Relaxed structures: amorphous Si54B46 oxynitride with 10% N

A learned potential made each cell by melting and quenching, and DFT then relaxed it at 0 K.

A cell of the glass, with its volume free (B16N6O55Si20), relaxed in r2SCAN+rVV10:
97
Lattice="11.048 0 0 0 11.048 0 0 0 11.048" pbc="T T T"
O 6.994 2.607 0.04
O 1.338 3.979 0.115
B 6.8 1.246 0.164
O 2.463 6.737 0.213
O 9.51 9.454 0.154
Si 10.791 3.738 0.382
O 7.779 0.44 0.648
Si 5.818 8.28 0.579
O 4.695 9.467 0.582
O 4.168 5.162 0.7
O 1.994 9.208 0.685
O 2.307 1.977 0.945
Si 8.359 10.021 1.081
O 7.153 8.94 1.154
B 5.137 5.705 1.49
O 5.402 7.043 1.498
O 10.413 3.656 1.949
O 5.902 4.914 2.294
Si 2.024 9.484 2.28
Si 1.937 1.51 2.443
O 8.968 10.227 2.578
O 2.415 11.04 2.572
O 0.473 9.304 2.683
O 0.369 1.679 2.806
O 5.393 2.276 2.992
B 10.609 2.769 2.961
N 3.026 8.504 3.183
Si 5.968 3.774 3.408
Si 10.157 9.587 3.441
O 2.726 2.49 3.452
O 7.451 3.69 3.998
O 9.698 8.118 3.969
Si 4.181 2.453 4.129
B 3.823 8.202 4.122
O 9.989 3.01 4.151
O 9.156 5.613 4.405
O 4.77 3.944 4.555
O 10.48 10.621 4.639
Si 8.856 4.043 4.673
Si 9.912 6.9 4.963
O 4.6 7.896 5.144
O 4.139 1.354 5.271
O 0.429 6.438 5.254
B 10.783 10.97 5.899
O 0.355 1.161 6.083
B 1.022 2.255 6.242
O 8.815 3.851 6.263
O 4.779 10.205 6.344
N 1.687 3.334 6.413
B 1.135 6.471 6.393
O 9.445 7.445 6.439
Si 4.483 8.671 6.598
Si 4.634 0.742 6.68
O 2.121 5.706 6.835
B 2.496 4.34 6.933
O 2.91 8.505 6.994
N 10.503 10.112 7.003
N 6.077 1.355 7.19
O 0.81 7.587 7.346
Si 10.311 8.435 7.367
O 3.681 4.104 7.604
O 3.403 1.002 7.722
O 5.414 7.942 7.71
B 6.802 2.211 7.78
Si 8.984 3.82 7.848
B 2.038 8.179 7.954
O 10.26 2.878 8.204
B 10.005 10.283 8.404
N 7.55 3.121 8.493
O 9.145 5.304 8.471
O 1.042 1.07 8.943
B 4.084 4.461 8.863
N 9.893 8.937 8.897
O 9.641 0.406 9.004
B 5.536 8.491 8.976
Si 2.648 1.201 9.119
O 5.229 9.825 9.11
Si 10.614 1.674 9.236
O 2.16 8.391 9.246
O 5.202 3.897 9.423
O 3.375 5.45 9.515
O 2.811 2.675 9.819
Si 6.71 3.696 9.918
Si 8.827 5.751 10.036
O 3.182 0.059 10.124
O 5.878 7.744 10.062
O 8.776 7.3 10.318
B 9.801 8.352 10.311
O 7.376 5.086 10.386
Si 4.657 10.573 10.453
O 10.454 2.3 10.721
O 0.033 7.698 10.668
O 5.587 0.792 10.774
B 3.329 5.791 10.839
Si 1.577 8 10.76
O 9.965 4.965 10.869
B 2.182 2.903 11.023

A cell of the glass, with its volume free (B18N6O58Si20), relaxed in r2SCAN+rVV10:
102
Lattice="11.225 0 0 0 11.225 0 0 0 11.225" pbc="T T T"
O 11.101 6.78 0.212
O 7.582 2.629 0.406
N 1.441 3.724 0.711
O 6.958 7.375 0.719
O 1.858 9.114 0.656
O 4.39 8.036 0.978
Si 4.788 2.463 1.125
Si 3.454 9.34 1.07
O 8.225 0.309 1.419
O 5.087 4.017 1.543
O 3.263 2.179 1.558
B 10.926 6.889 1.552
Si 7.456 1.682 1.743
B 2.263 3.085 1.718
Si 5.732 7.535 1.77
O 5.823 1.469 1.913
Si 0.447 4.268 2.025
O 10.269 7.976 2.058
O 10.342 3.359 2.248
O 0.162 5.841 2.324
O 3.587 10.137 2.449
B 5.684 4.753 2.524
O 5.576 6.108 2.5
O 5.886 8.662 2.916
N 1.706 3.528 2.998
O 7.864 2.373 3.145
O 8.289 9.358 3.18
O 10.673 10.343 3.166
Si 9.842 8.963 3.267
O 1.645 0.379 3.616
B 10.217 2.973 3.583
O 6.337 4.146 3.577
B 6.753 2.863 3.845
Si 2.971 10.689 3.818
O 10.544 1.691 3.955
Si 6.915 9.24 4.013
Si 0.088 0.283 4.081
B 2.327 3.307 4.236
O 3.702 3.508 4.331
O 4.04 0.436 4.527
O 9.988 3.985 4.471
O 6.472 10.68 4.623
O 6.119 2.087 4.748
O 10.054 8.227 4.659
O 2.643 9.356 4.707
Si 5.51 0.649 5.16
B 4.163 4.405 5.175
O 7.05 8.175 5.202
O 1.744 2.919 5.441
O 0.04 11.081 5.641
O 10.792 6.149 5.941
Si 10.074 4.675 5.959
N 4.423 5.362 5.951
Si 10.232 7.65 6.145
B 0.773 3.259 6.236
O 8.56 5.029 6.336
Si 2.932 9.009 6.265
O 4.538 9.092 6.49
B 7.27 5.001 6.729
O 2.423 7.541 6.705
Si 7.26 7.711 6.74
O 5.304 0.74 6.764
N 11.013 3.683 6.949
O 6.685 3.777 6.894
O 11.21 8.697 6.873
Si 0.459 10.233 6.944
B 5.048 6.066 6.99
N 6.522 6.198 7.011
O 8.852 7.699 7.005
O 2.09 10.139 7.102
B 5.347 9.391 7.571
B 2.874 6.675 7.669
O 6.563 8.82 7.721
B 4.624 0.351 7.909
O 4.241 6.65 7.948
B 6.163 3.346 8.062
O 10.993 10.95 8.211
O 4.836 3.508 8.356
O 2.032 5.885 8.387
O 4.898 10.351 8.436
O 3.761 1.186 8.549
O 7.049 2.763 8.942
O 10.961 6.5 8.893
B 0.818 5.637 8.976
Si 4.006 2.544 9.392
O 0.698 4.575 9.821
Si 10.955 10.491 9.758
O 2.623 3.178 9.864
O 10.759 8.904 9.869
Si 10.357 7.371 10.122
O 7.186 0.475 10.232
Si 6.746 2.039 10.342
O 8.754 7.255 10.399
O 1.172 10.923 10.361
O 9.765 0.001 10.547
B 1.597 3.818 10.511
N 5.078 2.256 10.695
B 2.097 10.207 11.013
O 3.471 10.457 11.062
Si 8.292 10.917 11.128
B 7.888 8.002 11.162
O 7.946 9.363 11.158

A cell of the glass, with its volume free (B18N6O58Si20), relaxed in r2SCAN+rVV10:
102
Lattice="11.1432 0 0 0 11.1432 0 0 0 11.1432" pbc="T T T"
O 3.899 9.096 0.21
O 2.419 5.558 0.264
Si 5.657 1.726 0.517
Si 6.725 5.523 0.466
O 7.715 6.719 0.872
Si 2.563 8.618 0.985
O 4.467 2.713 1.052
B 10.939 4.488 1.082
O 6.288 9.807 1.072
Si 9.3 6.703 1.152
B 2.951 5.922 1.461
O 9.886 5.227 1.581
O 6.428 1.141 1.797
O 0.462 3.545 1.808
O 6.453 4.61 1.766
O 2.012 9.855 1.837
O 1.211 0.933 1.957
N 2.773 7.252 2.037
O 3.649 5.019 2.177
O 9.446 7.812 2.316
Si 6.65 10.766 2.348
Si 4.015 3.471 2.422
B 1.675 10.936 2.561
Si 1.16 2.396 2.684
O 8.229 10.657 2.73
O 2.699 2.772 3.043
B 6.256 4.447 3.114
B 10.476 8.23 3.09
O 0.397 7.406 3.258
O 5.254 3.582 3.494
Si 1.988 7.301 3.573
O 10.415 9.449 3.704
N 5.646 10.506 3.651
O 1.823 10.907 3.927
O 0.256 2.309 3.99
O 7.011 5.155 3.999
Si 9.153 10.433 4.028
O 2.44 8.595 4.425
O 2.129 5.933 4.478
O 9.801 0.649 4.603
B 2.317 9.915 4.737
B 10.717 1.611 4.91
B 5.499 10.891 4.857
O 9.242 6.1 5.036
O 8.219 9.752 5.168
Si 7.96 5.152 5.295
O 8.388 3.625 5.617
Si 1.481 5.531 5.925
B 10.065 6.839 5.856
O 6.69 1.99 6.004
O 2.735 10.332 5.958
O 0.166 6.42 6.137
N 5.222 0.079 6.173
O 10.875 1.972 6.221
O 1.092 3.973 6.157
B 7.806 2.67 6.419
O 9.721 8.022 6.42
O 7.241 5.71 6.635
Si 8.514 9.086 6.62
B 5.882 1.212 6.798
B 0.178 3.155 6.785
Si 3.953 10.316 6.972
O 2.491 6.045 7.091
N 7.225 8.219 7.28
O 4.562 8.867 7.332
B 6.879 6.771 7.388
O 0.22 10.38 7.465
O 8.321 2.361 7.621
O 8.969 10.331 7.572
O 1.767 8.56 7.848
B 10.156 10.927 7.917
O 10.754 3.419 8.011
O 5.654 1.483 8.113
B 0.608 9.262 8.128
Si 2.181 7.044 8.324
Si 5.827 8.439 8.262
N 5.876 6.726 8.419
O 3.588 11.047 8.361
Si 9.605 2.388 8.599
O 10.184 0.885 8.718
Si 4.446 1.041 9.134
O 4.414 4.457 9.125
O 0.889 6.559 9.208
O 10.914 8.882 9.159
O 3.482 2.301 9.334
O 3.47 6.993 9.301
B 3.34 3.643 9.354
Si 4.763 6.007 9.443
O 2.074 4.102 9.584
O 5.871 9.302 9.619
O 9 2.876 10.014
Si 0.208 7.695 10.169
B 7.762 3.311 10.412
O 7.549 4.657 10.509
B 1.571 4.819 10.621
N 4.981 0.48 10.663
O 6.748 2.463 10.729
O 0.249 4.719 10.963
O 5.337 6.076 10.978
O 10.07 7.207 10.972
Si 5.241 9.938 10.985
O 1.376 8.273 11.101

A cell of the glass, with its volume free (B16N6O55Si20), relaxed in r2SCAN+rVV10:
97
Lattice="11.1838 0 0 0 11.1838 0 0 0 11.1838" pbc="T T T"
O 10.114 5.466 0.159
B 4.97 9.083 0.301
O 6.192 9.71 0.273
O 2.146 7.603 0.516
O 0.875 9.86 0.739
B 7.268 9.116 0.938
O 5.494 3.45 1.145
O 4.804 7.995 1.14
O 8.399 9.86 1.177
O 7.144 7.807 1.377
B 5.888 7.236 1.527
O 10.896 7.628 1.546
Si 1.113 8.434 1.464
Si 1.757 4.145 1.556
Si 10.59 6.042 1.604
O 3.27 4.612 1.905
O 0.797 5.343 2.034
O 5.684 5.981 1.992
O 1.083 2.798 2.185
Si 4.882 4.576 2.154
Si 8.891 10.375 2.633
O 9.473 5.775 2.733
O 8.711 0.806 2.808
O 9.544 3.415 2.936
O 1.84 8.584 2.887
O 10.454 10.088 3.011
B 1.101 2.174 3.402
B 9.253 4.656 3.475
O 5.113 4.048 3.633
O 7.945 9.562 3.633
Si 9.478 1.957 3.673
N 11.14 1.387 3.92
O 2.282 2.357 4.063
B 2.191 9.108 4.094
O 5.943 8.551 4.28
Si 11.152 10.859 4.295
B 7.149 9.136 4.631
O 1.418 10.159 4.607
O 8.773 4.813 4.746
O 3.278 8.574 4.753
O 4.808 6.304 4.929
O 8.528 2.251 4.991
Si 5.077 4.713 5.103
O 4.418 1.511 5.235
Si 4.71 7.899 5.159
Si 3.12 2.446 5.418
O 10.032 10.676 5.474
Si 8.043 3.672 5.666
O 6.477 4.082 5.69
N 3.663 4.019 5.871
N 7.526 9.389 6.014
O 5.151 10.662 6.043
B 5.24 0.818 6.054
O 2.096 1.855 6.528
Si 9.038 10.057 6.585
O 5.088 8.254 6.714
O 6.163 1.389 6.928
Si 6.024 9.568 6.89
O 8.55 3.637 7.188
Si 4.122 4.153 7.498
O 9.926 9.017 7.476
B 1.607 1.612 7.734
O 8.542 11.121 7.724
N 5.18 5.393 7.752
O 4.446 2.608 7.948
B 5.736 2.156 7.97
O 0.839 0.507 8.138
B 9.038 3.717 8.445
O 6.22 10.068 8.419
O 9.795 4.794 8.791
O 3.116 4.554 8.885
N 1.689 2.313 9.011
O 6.53 2.487 9.012
Si 7.655 10.585 9.003
Si 9.882 8.924 9.107
Si 4.568 5.637 9.244
B 0.789 7.269 9.347
O 1.776 8.222 9.256
B 1.019 1.092 9.412
B 7.716 1.945 9.447
O 8.841 2.707 9.367
O 0.986 5.895 9.511
N 10.535 7.439 9.469
O 8.346 9.226 9.58
Si 10.53 5.767 9.814
O 4.019 6.999 9.83
Si 2.575 3.361 9.946
O 10.731 10.034 9.906
O 7.684 0.681 9.983
Si 2.962 8.074 10.381
O 5.227 4.837 10.491
O 3.943 2.806 10.646
O 0.852 0.619 10.653
O 3.895 9.396 10.679
B 0.396 10.51 10.835
B 4.934 3.637 11.095
O 1.667 3.935 11.137

A cell of the glass, with its volume free (B17N7O55Si20), relaxed in r2SCAN+rVV10:
99
Lattice="11.2488 0 0 0 11.2488 0 0 0 11.2488" pbc="T T T"
Si 5.871 3.523 0.257
O 2.631 6.54 0.261
O 5.958 10.66 0.475
Si 1.569 5.449 0.817
O 2.784 2.543 1.049
O 4.648 4.322 0.985
Si 10.93 7.721 1.006
O 0.987 8.696 1.097
O 0.208 6.194 1.24
O 9.866 1.937 1.378
O 6.767 2.886 1.439
B 6.271 10.784 1.793
Si 3.468 3.756 1.91
O 6.947 0.646 2.239
O 2.323 4.871 2.156
O 10.008 8.163 2.254
B 10.219 2.789 2.375
O 3.754 0.158 2.513
B 6.746 1.985 2.483
Si 1.507 9.325 2.493
O 1.415 10.952 2.494
O 0.279 2.863 2.813
O 3.056 8.911 2.806
N 5.844 9.778 2.788
B 2.46 0.468 2.919
O 9.25 3.554 2.983
Si 4.224 9.989 3.2
O 4.064 3.213 3.285
O 7.444 8.045 3.316
O 8.658 6.074 3.424
B 10.509 8.357 3.537
B 8.555 7.399 3.744
O 0.538 8.794 3.717
B 6.771 9.144 3.738
O 6.548 2.421 3.781
O 2.284 1.361 3.925
Si 9.406 4.805 4.028
Si 0.582 3.53 4.277
O 11.021 4.936 4.319
Si 3.251 2.542 4.503
O 9.588 8.017 4.482
O 4.107 10.209 4.793
O 2.069 3.621 4.897
O 6.925 9.514 5.041
Si 6.126 2.035 5.306
O 11.007 2.485 5.289
O 8.765 4.489 5.468
O 6.652 0.536 5.616
N 4.413 2.098 5.651
B 6.402 10.47 5.865
O 6.511 5.678 6.197
O 6.851 3.026 6.36
Si 3.937 10.176 6.394
B 10.486 2.64 6.453
Si 7.543 4.466 6.513
O 4.193 6.83 6.51
B 3.071 7.548 6.809
O 3.019 8.916 6.769
O 3.232 0.312 6.882
B 4.009 1.455 6.927
N 5.54 10.089 6.995
Si 5.595 6.499 7.254
O 1.908 6.944 7.263
N 9.976 2.875 7.608
O 6.313 7.867 7.73
O 8.109 4.732 8.017
B 5.904 9.14 8.043
O 4.433 1.945 8.114
O 10.297 0.364 8.488
O 9.482 6.841 8.539
O 5.449 5.534 8.56
B 1.86 7.228 8.602
Si 9.953 1.881 8.917
Si 9.358 5.263 8.851
O 10.334 9.357 8.894
O 3.099 7.469 9.17
O 0.731 7.301 9.328
Si 10.454 7.857 9.393
O 5.829 9.462 9.367
B 10.293 10.619 9.508
Si 4.117 1.647 9.69
B 5.693 5.617 9.909
O 4.068 0.066 10.023
O 2.665 2.344 9.955
N 10.299 4.664 9.965
O 8.78 1.85 10.089
O 11.104 2.325 10.146
B 0.022 3.774 10.369
O 6.495 4.665 10.527
O 5.27 2.345 10.572
O 5.124 6.612 10.647
Si 4.968 10.088 10.584
Si 3.704 7.392 10.677
O 10.027 7.761 10.945
N 10.251 10.912 10.887
B 2.211 2.934 11.098
N 1.265 4.059 11.067
Si 9.874 1.217 11.201
O 4.003 8.91 11.173
